Relaxed structures from a DFT study of these cases:
- tricarbonyl(trimethylenemethane)ruthenium adsorbed on a full inhibitor layer of 3-hexyne (bound by hexyne → C6H9* + ½ H2; 3.2 per nm²) on bare Ru(0001)
- the reaction Ru(tmm)(CO)3 → C7H5O3Ru* + H* (by C-H scission; Ru(tmm)(CO)3 = tricarbonyl(trimethylenemethane)ruthenium) at a full inhibitor layer of 3-hexyne (bound by hexyne → C6H9* + ½ H2; 3.2 per nm²) on bare Ru(0001)
- the reaction Ru(tmm)(CO)3 → Ru(tmm)(CO)2* + CO* (Ru(tmm)(CO)3 = tricarbonyl(trimethylenemethane)ruthenium) at a full inhibitor layer of 3-hexyne (bound by hexyne → C6H9* + ½ H2; 3.2 per nm²) on bare Ru(0001)
- tricarbonyl(trimethylenemethane)ruthenium adsorbed on a full inhibitor layer of 3-hexyne (bound by hexyne → C6H9* + ½ H2; 3.2 per nm²), less one molecule per cell, on bare Ru(0001)
- the reaction Ru(tmm)(CO)3 → Ru(tmm)(CO)2* + CO* (Ru(tmm)(CO)3 = tricarbonyl(trimethylenemethane)ruthenium) at a full inhibitor layer of 3-hexyne (bound by hexyne → C6H9* + ½ H2; 3.2 per nm²), less one molecule per cell, on bare Ru(0001)
- the reaction Ru(tmm)(CO)3 → C7H5O3Ru* + H* (by C-H scission; Ru(tmm)(CO)3 = tricarbonyl(trimethylenemethane)ruthenium) at a full inhibitor layer of 3-hexyne (bound by hexyne → C6H9* + ½ H2; 3.2 per nm²), less one molecule per cell, on bare Ru(0001)

They can include metastable forms and reference structures, such as a clean host or a free molecule. Learned potentials proposed many of the starting structures, and made any amorphous part.

A slab (C37H51O3Ru101), relaxed in r2SCAN+rVV10 with the first 50 atoms held:
192
Lattice="13.485 0 0 -6.7425 11.6784 0 0 0 27.5" pbc="T T F"
Ru 0 1.557 6
Ru 2.697 1.557 6
Ru 5.394 1.557 6
Ru 8.091 1.557 6
Ru 10.788 1.557 6
Ru -1.349 3.893 6
Ru 1.348 3.893 6
Ru 4.045 3.893 6
Ru 6.742 3.893 6
Ru 9.439 3.893 6
Ru -2.697 6.229 6
Ru 0 6.229 6
Ru 2.697 6.229 6
Ru 5.394 6.229 6
Ru 8.091 6.229 6
Ru -4.046 8.564 6
Ru -1.349 8.564 6
Ru 1.348 8.564 6
Ru 4.045 8.564 6
Ru 6.742 8.564 6
Ru -5.394 10.9 6
Ru -2.697 10.9 6
Ru 0 10.9 6
Ru 2.697 10.9 6
Ru 5.394 10.9 6
Ru 1.348 0.779 8.126
Ru 4.045 0.779 8.126
Ru 6.742 0.779 8.126
Ru 9.439 0.779 8.126
Ru 12.136 0.779 8.126
Ru 0 3.114 8.126
Ru 2.697 3.114 8.126
Ru 5.394 3.114 8.126
Ru 8.091 3.114 8.126
Ru 10.788 3.114 8.126
Ru -1.349 5.45 8.126
Ru 1.348 5.45 8.126
Ru 4.045 5.45 8.126
Ru 6.742 5.45 8.126
Ru 9.439 5.45 8.126
Ru -2.697 7.786 8.126
Ru 0 7.786 8.126
Ru 2.697 7.786 8.126
Ru 5.394 7.786 8.126
Ru 8.091 7.786 8.126
Ru -4.046 10.121 8.126
Ru -1.349 10.121 8.126
Ru 1.348 10.121 8.126
Ru 4.045 10.121 8.126
Ru 6.742 10.121 8.126
Ru -0.01 1.552 10.238
Ru 10.792 1.558 10.231
Ru -1.356 3.887 10.239
Ru 1.336 3.901 10.202
Ru 4.043 3.877 10.218
Ru 9.435 3.907 10.237
Ru 0 6.24 10.247
Ru 2.702 6.208 10.231
Ru -4.047 8.558 10.211
Ru -1.34 8.573 10.231
Ru 1.355 8.571 10.237
Ru 4.037 8.56 10.235
Ru -5.387 10.882 10.249
Ru -2.698 10.898 10.246
Ru 0.013 10.911 10.244
Ru 2.699 10.916 10.249
Ru 5.393 10.894 10.246
Ru 2.699 1.569 10.252
Ru 5.41 1.577 10.261
Ru 8.096 1.561 10.254
Ru 6.736 3.877 10.254
Ru -2.694 6.244 10.263
Ru 5.388 6.209 10.269
Ru 8.096 6.235 10.266
Ru 6.739 8.571 10.253
Ru 1.361 0.757 12.272
Ru 4.007 0.754 12.283
Ru 2.695 3.066 12.314
Ru 10.743 3.2 12.348
Ru 1.321 5.442 12.265
Ru -1.313 5.468 12.288
Ru 6.746 5.482 12.304
Ru 2.652 7.723 12.339
Ru -2.632 7.762 12.341
Ru -0.007 7.781 12.342
Ru 5.433 7.774 12.288
Ru -1.342 10.128 12.266
Ru 6.724 10.149 12.287
Ru 6.789 0.734 12.396
Ru 12.164 0.72 12.372
Ru 9.474 0.815 12.354
Ru 0.025 3.139 12.377
Ru 8.088 3.142 12.352
Ru 4.025 5.502 12.375
Ru 9.479 5.512 12.359
Ru 8.001 7.752 12.384
Ru -4.028 10.145 12.351
Ru 1.316 10.146 12.355
Ru 4.064 10.097 12.398
Ru 5.418 3.097 12.7
C 10.91 1.677 13.846
C -1.327 2.329 13.783
C -4.127 8.518 13.783
C 2.666 9.149 13.816
C -3.944 7.12 13.927
C 1.336 8.662 13.902
C 4.129 4.126 13.979
C 6.517 2.048 14.091
C 3.631 2.838 14.075
C 7.126 3.293 14.144
C -0.32 3.004 14.534
C 3.756 9.713 14.544
C -4.082 9.785 14.478
H 5.347 0.36 14.587
C 6.354 0.771 14.633
C 4.078 5.412 14.565
H 7.273 10.073 14.637
H 5.061 7.984 14.708
H -1.265 4.936 14.759
H 1.965 5.458 14.927
H 5.016 5.87 14.862
H -1.376 8.141 14.869
H 0.422 2.357 14.997
H 7.39 5.234 15
H -3.146 9.987 14.998
H 9.507 0.625 15.052
H 3.459 0.986 15.147
H -0.901 9.82 15.074
H 3.517 10.629 15.073
C 10.3 1.36 15.187
H 9.529 5.418 15.228
C -5.294 10.332 15.184
C 3.364 2.062 15.335
C 7.085 4.232 15.324
C 9.731 6.489 15.291
C 0.73 8.401 15.278
C 4.72 8.841 15.306
H -5.258 11.424 15.258
C -0.691 4.213 15.354
C 2.894 5.775 15.414
C -0.727 8.806 15.444
H 2.298 2.216 15.547
H 9.795 2.265 15.534
H -2.688 6.566 15.534
H 0.811 7.332 15.489
H 1.026 11.04 15.488
H 6.047 4.32 15.648
H 2.846 6.851 15.562
H 5.604 9.405 15.603
H 0.193 4.719 15.742
H 11.964 0.112 15.803
C 7.175 0.231 15.779
H 1.35 8.915 16.025
H 7.857 7.201 16.135
C 11.307 0.876 16.228
H 7.855 0.984 16.167
H -1.318 3.936 16.214
H 4.261 8.439 16.221
H -5.401 9.932 16.2
H 5.234 2.238 16.432
H 8.968 3.786 16.353
H 2.934 5.299 16.404
C 8.915 7.136 16.406
C 7.896 3.817 16.55
H -1.021 8.771 16.497
H 11.937 1.694 16.575
C 4.176 2.461 16.564
H -4.211 8.148 16.602
H -0.229 11.596 16.592
H 4.077 3.527 16.773
H 7.586 2.836 16.913
H 10.787 0.45 17.092
H 9.005 6.56 17.329
H 3.825 1.916 17.444
H 7.726 4.534 17.355
O -2.859 10.614 17.556
O 0.777 2.321 17.714
H 7.11 9.22 18.05
H 5.883 10.59 18.06
C -3.74 10.951 18.206
C 1.072 1.376 18.29
C 6.71 10.093 18.553
Ru -5.196 11.511 19.313
H -5.019 8.754 20.036
C 6.83 10.176 19.973
H 12.323 0.265 20.107
C -5.447 9.629 20.509
C 6.419 11.419 20.548
C 2.618 0.767 20.589
O 3.244 1.307 21.379
H -5.239 9.752 21.564
H 6.587 11.588 21.604

A slab (C37H51O3Ru101), relaxed in r2SCAN+rVV10 with the first 50 atoms held:
192
Lattice="13.485 0 0 -6.7425 11.6784 0 0 0 27.5" pbc="T T F"
Ru 0 1.557 6
Ru 2.697 1.557 6
Ru 5.394 1.557 6
Ru 8.091 1.557 6
Ru 10.788 1.557 6
Ru -1.349 3.893 6
Ru 1.348 3.893 6
Ru 4.045 3.893 6
Ru 6.742 3.893 6
Ru 9.439 3.893 6
Ru -2.697 6.229 6
Ru 0 6.229 6
Ru 2.697 6.229 6
Ru 5.394 6.229 6
Ru 8.091 6.229 6
Ru -4.046 8.564 6
Ru -1.349 8.564 6
Ru 1.348 8.564 6
Ru 4.045 8.564 6
Ru 6.742 8.564 6
Ru -5.394 10.9 6
Ru -2.697 10.9 6
Ru 0 10.9 6
Ru 2.697 10.9 6
Ru 5.394 10.9 6
Ru 1.348 0.779 8.126
Ru 4.045 0.779 8.126
Ru 6.742 0.779 8.126
Ru 9.439 0.779 8.126
Ru 12.136 0.779 8.126
Ru 0 3.114 8.126
Ru 2.697 3.114 8.126
Ru 5.394 3.114 8.126
Ru 8.091 3.114 8.126
Ru 10.788 3.114 8.126
Ru -1.349 5.45 8.126
Ru 1.348 5.45 8.126
Ru 4.045 5.45 8.126
Ru 6.742 5.45 8.126
Ru 9.439 5.45 8.126
Ru -2.697 7.786 8.126
Ru 0 7.786 8.126
Ru 2.697 7.786 8.126
Ru 5.394 7.786 8.126
Ru 8.091 7.786 8.126
Ru -4.046 10.121 8.126
Ru -1.349 10.121 8.126
Ru 1.348 10.121 8.126
Ru 4.045 10.121 8.126
Ru 6.742 10.121 8.126
Ru -0.011 1.551 10.24
Ru 10.791 1.559 10.231
Ru -1.352 3.889 10.236
Ru 1.341 3.901 10.203
Ru 4.044 3.877 10.226
Ru 9.437 3.907 10.231
Ru 0.001 6.24 10.247
Ru 2.7 6.21 10.237
Ru -4.045 8.558 10.212
Ru -1.338 8.571 10.235
Ru 1.357 8.568 10.238
Ru 4.039 8.56 10.236
Ru -2.7 10.897 10.247
Ru 0.011 10.907 10.235
Ru 2.698 10.918 10.248
Ru 5.396 10.894 10.243
Ru 2.702 1.569 10.252
Ru 5.407 1.574 10.254
Ru 8.093 1.56 10.25
Ru 6.73 3.878 10.254
Ru -2.694 6.241 10.261
Ru 5.385 6.208 10.269
Ru 8.098 6.236 10.268
Ru 6.741 8.572 10.253
Ru -5.389 10.883 10.25
Ru 4.007 0.749 12.279
Ru 1.365 0.755 12.273
Ru 2.691 3.074 12.325
Ru 8.072 3.133 12.334
Ru 10.745 3.201 12.337
Ru 1.325 5.442 12.268
Ru -1.309 5.467 12.286
Ru 6.749 5.483 12.298
Ru 2.666 7.724 12.347
Ru -2.619 7.757 12.342
Ru 0.001 7.78 12.35
Ru 5.438 7.777 12.287
Ru -1.342 10.126 12.264
Ru 1.313 10.143 12.349
Ru 6.725 10.152 12.289
Ru 6.782 0.731 12.388
Ru 12.146 0.73 12.382
Ru 9.473 0.824 12.351
Ru 0.03 3.14 12.366
Ru 4.039 5.509 12.386
Ru 9.475 5.514 12.363
Ru 8.003 7.751 12.383
Ru -4.031 10.139 12.357
Ru 4.062 10.11 12.393
Ru 5.41 3.112 12.721
C -1.309 2.294 13.79
C -4.095 8.489 13.776
C 2.662 9.191 13.808
C 10.883 1.74 13.865
C -3.943 7.085 13.919
C 1.352 8.648 13.9
C 4.225 4.196 14.041
C 6.469 1.98 14.085
C 3.571 2.975 14.117
C 7.128 3.197 14.139
C -0.289 2.983 14.513
C -4.052 9.747 14.484
C 3.716 9.816 14.543
H 5.321 0.265 14.588
C 6.311 0.717 14.648
C 4.283 5.491 14.59
H 7.307 9.925 14.721
H -1.419 4.79 14.812
H 5.267 5.916 14.777
H 5.095 8.163 14.837
H 0.48 2.346 14.947
H -1.319 8.063 14.885
H 2.791 1.231 15.036
H -3.108 9.963 14.983
H 3.428 10.751 15.012
H 9.414 0.83 15.116
H 7.257 5.101 15.095
H -0.893 9.748 15.134
C 10.257 1.51 15.22
H 9.62 5.374 15.204
C -5.261 10.253 15.226
C 3.367 2.114 15.334
C -0.641 4.206 15.321
H 2.253 5.487 15.265
C 9.717 6.457 15.289
C 0.779 8.377 15.288
H -5.283 11.346 15.27
C 7.32 4.041 15.366
H 3.069 7.04 15.438
C 4.697 9.032 15.376
H 9.824 2.464 15.542
H 0.222 4.861 15.461
C 3.202 5.965 15.517
H 0.91 7.314 15.505
C -0.687 8.731 15.475
H 1.078 11.081 15.503
H -2.73 6.634 15.595
H 4.333 1.737 15.681
H 8.362 3.9 15.677
H 5.542 9.659 15.659
C 7.154 0.216 15.796
H 11.83 0.169 15.864
H 7.753 7.097 15.975
H 1.391 8.922 16.02
H 7.762 1.019 16.212
H 1.791 3.354 16.207
C 11.237 0.992 16.268
H -1.027 3.942 16.317
H 5.365 3.91 16.295
H 4.234 8.67 16.304
H -5.299 9.876 16.257
C 8.775 7.007 16.357
C 2.684 2.811 16.513
C 6.409 3.735 16.549
H -0.973 8.658 16.528
H 11.933 1.773 16.574
H 3.44 5.733 16.563
H -0.235 11.515 16.591
H -4.388 7.998 16.679
H 6.507 2.698 16.873
H 3.353 3.521 16.999
H 10.71 0.637 17.157
H 8.761 6.355 17.234
H 2.391 2.067 17.257
O -2.714 10.965 17.28
H 0.329 0.013 17.436
H 6.663 4.378 17.396
H 7.366 9.336 18.145
C -3.439 11.069 18.162
C 0.307 0.294 18.481
H 0.008 1.314 18.693
C 7.353 9.679 19.172
C 6.798 10.964 19.464
Ru -4.637 11.296 19.632
H 7.3 8.907 19.93
C 2.75 1.354 20.103
O 3.095 2.407 20.386
C -6.538 11.393 20.819
C -3.607 10.302 20.901
H -0.093 0.722 21.082
H 6.885 10.655 21.609
O -3.028 9.689 21.674

A slab (C37H51O3Ru101), relaxed in r2SCAN+rVV10 with the first 50 atoms held:
192
Lattice="13.485 0 0 -6.7425 11.6784 0 0 0 27.5" pbc="T T F"
Ru 0 1.557 6
Ru 2.697 1.557 6
Ru 5.394 1.557 6
Ru 8.091 1.557 6
Ru 10.788 1.557 6
Ru -1.349 3.893 6
Ru 1.348 3.893 6
Ru 4.045 3.893 6
Ru 6.742 3.893 6
Ru 9.439 3.893 6
Ru -2.697 6.229 6
Ru 0 6.229 6
Ru 2.697 6.229 6
Ru 5.394 6.229 6
Ru 8.091 6.229 6
Ru -4.046 8.564 6
Ru -1.349 8.564 6
Ru 1.348 8.564 6
Ru 4.045 8.564 6
Ru 6.742 8.564 6
Ru -5.394 10.9 6
Ru -2.697 10.9 6
Ru 0 10.9 6
Ru 2.697 10.9 6
Ru 5.394 10.9 6
Ru 1.348 0.779 8.126
Ru 4.045 0.779 8.126
Ru 6.742 0.779 8.126
Ru 9.439 0.779 8.126
Ru 12.136 0.779 8.126
Ru 0 3.114 8.126
Ru 2.697 3.114 8.126
Ru 5.394 3.114 8.126
Ru 8.091 3.114 8.126
Ru 10.788 3.114 8.126
Ru -1.349 5.45 8.126
Ru 1.348 5.45 8.126
Ru 4.045 5.45 8.126
Ru 6.742 5.45 8.126
Ru 9.439 5.45 8.126
Ru -2.697 7.786 8.126
Ru 0 7.786 8.126
Ru 2.697 7.786 8.126
Ru 5.394 7.786 8.126
Ru 8.091 7.786 8.126
Ru -4.046 10.121 8.126
Ru -1.349 10.121 8.126
Ru 1.348 10.121 8.126
Ru 4.045 10.121 8.126
Ru 6.742 10.121 8.126
Ru -0.003 1.548 10.237
Ru 10.782 1.565 10.211
Ru -1.351 3.883 10.229
Ru 1.34 3.898 10.199
Ru 4.044 3.879 10.221
Ru 9.43 3.913 10.212
Ru 0.002 6.242 10.249
Ru 2.705 6.207 10.233
Ru -4.05 8.559 10.211
Ru -1.33 8.57 10.237
Ru 1.356 8.569 10.233
Ru 4.047 8.561 10.234
Ru 6.749 8.573 10.23
Ru -5.402 10.883 10.242
Ru -2.703 10.894 10.25
Ru 0.014 10.903 10.243
Ru 2.707 1.566 10.252
Ru 5.414 1.573 10.251
Ru 8.096 1.56 10.255
Ru 6.731 3.876 10.261
Ru -2.694 6.226 10.254
Ru 5.389 6.209 10.269
Ru 8.106 6.24 10.278
Ru 2.699 10.922 10.256
Ru 5.405 10.905 10.268
Ru 1.401 0.76 12.297
Ru 4.021 0.751 12.274
Ru 2.681 3.078 12.314
Ru 8.082 3.137 12.344
Ru 10.735 3.158 12.326
Ru 1.34 5.439 12.257
Ru -1.307 5.456 12.285
Ru 6.76 5.484 12.296
Ru -2.567 7.727 12.319
Ru 2.666 7.722 12.328
Ru 5.451 7.786 12.285
Ru -1.338 10.139 12.261
Ru 6.783 0.729 12.393
Ru 9.473 0.815 12.354
Ru 0.034 3.145 12.363
Ru 4.05 5.508 12.375
Ru 9.454 5.52 12.368
Ru 0.015 7.786 12.351
Ru 8.042 7.762 12.38
Ru -4.013 10.138 12.356
Ru 1.326 10.139 12.359
Ru 4.048 10.088 12.371
Ru 6.755 10.162 12.391
Ru 12.174 0.748 12.485
Ru 5.404 3.108 12.7
C -3.877 8.455 13.737
C -1.445 2.536 13.809
C 2.693 9.157 13.812
C 10.914 1.688 13.887
C -3.976 7.051 13.914
C 1.382 8.637 13.925
C 6.429 11.431 13.949
C 4.215 4.181 14.029
C 6.442 1.984 14.085
C 3.508 2.992 14.115
C 7.097 3.204 14.129
C -3.598 9.68 14.431
C -0.381 3.186 14.503
H 5.07 7.924 14.485
C 3.818 9.693 14.5
H 5.274 0.283 14.579
H -1.352 5.127 14.552
C 4.296 5.474 14.573
H -2.535 9.829 14.615
C 6.267 0.726 14.653
H 5.287 5.874 14.762
H -1.216 7.997 14.935
H 6.997 5.134 15.005
H 3.644 10.616 15.042
H 9.338 0.863 15.059
H 2.454 1.431 15.073
H 0.283 2.527 15.062
C -0.614 4.537 15.129
C 4.856 8.801 15.12
C 10.305 1.342 15.216
H 0.305 5.123 15.178
H 9.673 5.381 15.236
O 6.503 11.568 15.15
C 3.201 2.184 15.344
C 7.206 4.107 15.318
H 2.285 5.493 15.291
C 9.636 6.468 15.307
H 3.089 7.058 15.344
C 0.878 8.309 15.328
H 5.789 9.336 15.278
H -0.817 9.639 15.44
H 9.892 3.422 15.542
C 3.232 5.994 15.491
H 1.056 7.247 15.5
H -5.455 9.789 15.504
H 8.251 4.135 15.615
C -0.583 8.588 15.604
C -4.435 10.161 15.569
H 0.963 11.043 15.556
H -4.482 11.247 15.597
H 10.96 0.607 15.695
H 4.094 1.63 15.658
H -2.874 6.774 15.706
C 7.089 0.228 15.816
H 7.563 6.946 15.768
C 10.178 2.551 16.13
H -1.018 4.459 16.145
H 4.523 8.392 16.084
H 1.506 8.847 16.051
H 7.747 1.011 16.19
H 1.787 3.558 16.27
H 5.322 3.594 16.259
C 8.533 6.909 16.27
C 2.693 3.01 16.524
C 6.366 3.725 16.529
H 3.492 5.835 16.544
H -3.998 9.83 16.517
H 11.128 2.776 16.604
H -0.831 8.342 16.64
H -0.314 11.608 16.635
H 8.728 7.902 16.666
H 9.437 2.391 16.917
H 3.436 3.729 16.862
H 6.714 2.792 16.975
H 8.46 6.217 17.112
H 4.046 10.381 17.149
H 6.425 4.504 17.293
H 2.467 2.356 17.363
H 6.104 8.873 17.404
Ru 13.321 0.038 17.597
C -0.353 1.901 17.748
C 1.666 0.092 17.982
C 4.452 10.983 17.952
O -0.416 3.001 18.093
C 6.411 9.537 18.2
O 2.728 0.075 18.432
H 10.533 0.054 18.37
H 7.244 9.202 18.805
C 5.47 10.433 18.782
C 6.086 11.409 19.651
H 12.207 0.511 20.073
H 6.92 11.098 20.269

A slab (C37H51O3Ru101), relaxed in r2SCAN+rVV10 with the first 50 atoms held:
192
Lattice="13.485 0 0 -6.7425 11.6784 0 0 0 27.5" pbc="T T F"
Ru 0 1.557 6
Ru 2.697 1.557 6
Ru 5.394 1.557 6
Ru 8.091 1.557 6
Ru 10.788 1.557 6
Ru -1.349 3.893 6
Ru 1.348 3.893 6
Ru 4.045 3.893 6
Ru 6.742 3.893 6
Ru 9.439 3.893 6
Ru -2.697 6.229 6
Ru 0 6.229 6
Ru 2.697 6.229 6
Ru 5.394 6.229 6
Ru 8.091 6.229 6
Ru -4.046 8.564 6
Ru -1.349 8.564 6
Ru 1.348 8.564 6
Ru 4.045 8.564 6
Ru 6.742 8.564 6
Ru -5.394 10.9 6
Ru -2.697 10.9 6
Ru 0 10.9 6
Ru 2.697 10.9 6
Ru 5.394 10.9 6
Ru 1.348 0.779 8.126
Ru 4.045 0.779 8.126
Ru 6.742 0.779 8.126
Ru 9.439 0.779 8.126
Ru 12.136 0.779 8.126
Ru 0 3.114 8.126
Ru 2.697 3.114 8.126
Ru 5.394 3.114 8.126
Ru 8.091 3.114 8.126
Ru 10.788 3.114 8.126
Ru -1.349 5.45 8.126
Ru 1.348 5.45 8.126
Ru 4.045 5.45 8.126
Ru 6.742 5.45 8.126
Ru 9.439 5.45 8.126
Ru -2.697 7.786 8.126
Ru 0 7.786 8.126
Ru 2.697 7.786 8.126
Ru 5.394 7.786 8.126
Ru 8.091 7.786 8.126
Ru -4.046 10.121 8.126
Ru -1.349 10.121 8.126
Ru 1.348 10.121 8.126
Ru 4.045 10.121 8.126
Ru 6.742 10.121 8.126
Ru 8.089 1.545 10.249
Ru 10.792 1.55 10.238
Ru -0.008 1.56 10.231
Ru 2.691 1.585 10.247
Ru -1.335 3.9 10.232
Ru 1.353 3.887 10.226
Ru 4.056 3.876 10.218
Ru 9.439 3.897 10.234
Ru -2.698 6.233 10.236
Ru 2.691 6.215 10.231
Ru 5.397 6.218 10.25
Ru 8.091 6.228 10.226
Ru -4.037 8.549 10.225
Ru -1.347 8.563 10.236
Ru 1.353 8.566 10.235
Ru 4.046 8.558 10.233
Ru 6.743 8.574 10.249
Ru -5.398 10.887 10.245
Ru -2.696 10.871 10.241
Ru -0.007 10.907 10.228
Ru 2.695 10.907 10.247
Ru 5.402 10.903 10.25
Ru 5.422 1.581 10.271
Ru 6.726 3.873 10.253
Ru -0.01 6.227 10.251
Ru 1.422 0.703 12.341
Ru 4.045 0.731 12.264
Ru 9.475 0.809 12.336
Ru 8.09 3.112 12.319
Ru 10.778 3.14 12.312
Ru 1.321 5.443 12.273
Ru 9.441 5.426 12.323
Ru -1.306 5.477 12.306
Ru 6.777 5.482 12.274
Ru 4.057 5.554 12.348
Ru 2.669 7.735 12.34
Ru 0.017 7.772 12.338
Ru 5.44 7.788 12.277
Ru -1.355 10.083 12.275
Ru 1.292 10.138 12.339
Ru 6.712 10.133 12.293
Ru -4.026 10.167 12.334
Ru 6.775 0.717 12.4
Ru 12.113 0.746 12.378
Ru 0.037 3.105 12.427
Ru 2.786 3.142 12.38
Ru -2.656 7.75 12.396
Ru 8.055 7.781 12.357
Ru 4.06 10.114 12.388
Ru 5.452 3.13 12.759
H 1.479 2.333 13.248
C 2.586 9.288 13.79
C 10.898 1.767 13.901
C -1.339 2.385 13.871
C -3.954 7.298 13.942
C 1.34 8.612 13.886
C -4.181 11.655 13.889
C 4.366 4.413 14.028
C -3.122 6.195 13.991
H 3.565 0.506 14.097
C 6.516 1.961 14.123
C 7.234 3.141 14.156
C 3.715 3.206 14.191
C 4.413 5.722 14.538
C 8.445 7.942 14.548
H -4.957 9.013 14.548
C 3.61 9.948 14.53
H 5.373 0.256 14.61
C -0.161 2.732 14.59
C 6.356 0.704 14.693
H 5.382 6.199 14.673
H 0.38 1.841 14.909
H -1.371 8.126 14.946
H 4.95 8.325 14.926
H 3.316 10.912 14.927
H 9.301 0.925 15.035
H 0.106 4.849 14.954
H 6.83 11.391 15.015
H -0.821 9.776 15.06
C -4.532 10.976 15.109
C 10.135 1.608 15.189
H -2.377 4.585 15.15
H 8.394 4.557 15.196
C -2.408 5.676 15.212
H -1.368 6.002 15.155
H 3.058 7.236 15.215
C 7.441 4.04 15.341
H 6.674 4.815 15.291
H 2.429 5.601 15.331
C 0.768 8.331 15.273
H 9.668 2.581 15.374
C 3.324 6.214 15.45
C 4.552 9.208 15.429
C 3.583 2.537 15.534
C 0.14 3.901 15.488
H 0.84 7.256 15.463
C -0.672 8.776 15.471
H 1.074 10.999 15.524
H 4.29 1.705 15.587
H 2.591 2.069 15.599
C -5.889 10.861 15.581
C 7.667 7.419 15.722
H 6.633 7.758 15.696
H 5.386 9.847 15.7
C 7.177 0.15 15.832
H 7.674 6.339 15.779
H 1.152 3.775 15.872
H -2.533 10.688 15.908
H 1.411 8.82 16.016
H 7.281 9.896 15.952
C -3.58 10.453 16.068
H 11.58 0.313 16.175
H 7.803 0.911 16.287
C 10.973 1.194 16.391
H -0.532 3.955 16.352
H 4.066 8.886 16.359
H -3.73 9.427 16.392
H 3.636 6.185 16.499
H -0.929 8.794 16.534
H 4.681 4.076 16.61
C -2.961 6.108 16.566
H -3.036 7.195 16.634
H -0.234 11.451 16.611
H 11.651 1.995 16.686
C 3.81 3.436 16.748
C 7.383 3.415 16.734
H 8.099 7.796 16.657
H 9.538 5.687 16.761
H 6.515 2.767 16.853
H 2.953 4.076 16.948
H 8.276 2.831 16.96
H 10.333 0.964 17.247
Ru 1.957 0.127 17.252
H -2.29 5.767 17.358
H 7.313 4.204 17.488
H 3.981 2.835 17.639
C 0.795 1.537 17.875
C 3.47 0.566 18.339
O 0.132 2.333 18.371
C -5.445 10.503 18.403
O 4.406 0.655 19
O 7.62 9.696 19.106
